Relaxed structures: Im-3m Ta(110) on P2/c MgWO4(010)

6 cells of Ta(110) on 2 of MgWO4(010), with [1-10] along [100]; the film is strained by +0.2% and −0.9% in the plane and +0.5% along its normal. The learned potential PET-MAD placed the film on the substrate, for up to three pairs of terminations. DFT then relaxed up to 6 Å on each side of the interface, with the rest of the substrate held and the rest of the film rigid, and the same atoms of each slab alone.

The strained slab of Im-3m Ta(110) alone (Ta30), relaxed in r2SCAN+rVV10:
30
Lattice="4.658 0 0 0.075 9.815 0 0 0 22.4" pbc="T T F"
Ta 4.64 1.194 6.654
Ta 2.322 2.83 6.654
Ta 4.665 4.466 6.654
Ta 2.347 6.102 6.654
Ta 4.69 7.738 6.654
Ta 2.373 9.373 6.654
Ta 2.311 1.194 8.889
Ta 4.652 2.83 8.889
Ta 2.336 4.466 8.889
Ta 4.677 6.102 8.889
Ta 2.361 7.737 8.889
Ta 4.702 9.373 8.889
Ta 4.641 1.194 11.201
Ta 2.325 2.83 11.201
Ta 4.666 4.466 11.201
Ta 2.35 6.102 11.201
Ta 4.691 7.737 11.201
Ta 2.375 9.373 11.201
Ta 2.313 1.193 13.573
Ta 4.655 2.829 13.573
Ta 2.338 4.465 13.573
Ta 4.68 6.101 13.573
Ta 2.363 7.736 13.573
Ta 4.705 9.372 13.573
Ta 4.647 1.192 15.791
Ta 2.331 2.827 15.791
Ta 4.672 4.463 15.791
Ta 2.356 6.099 15.791
Ta 4.697 7.735 15.791
Ta 2.381 9.371 15.791
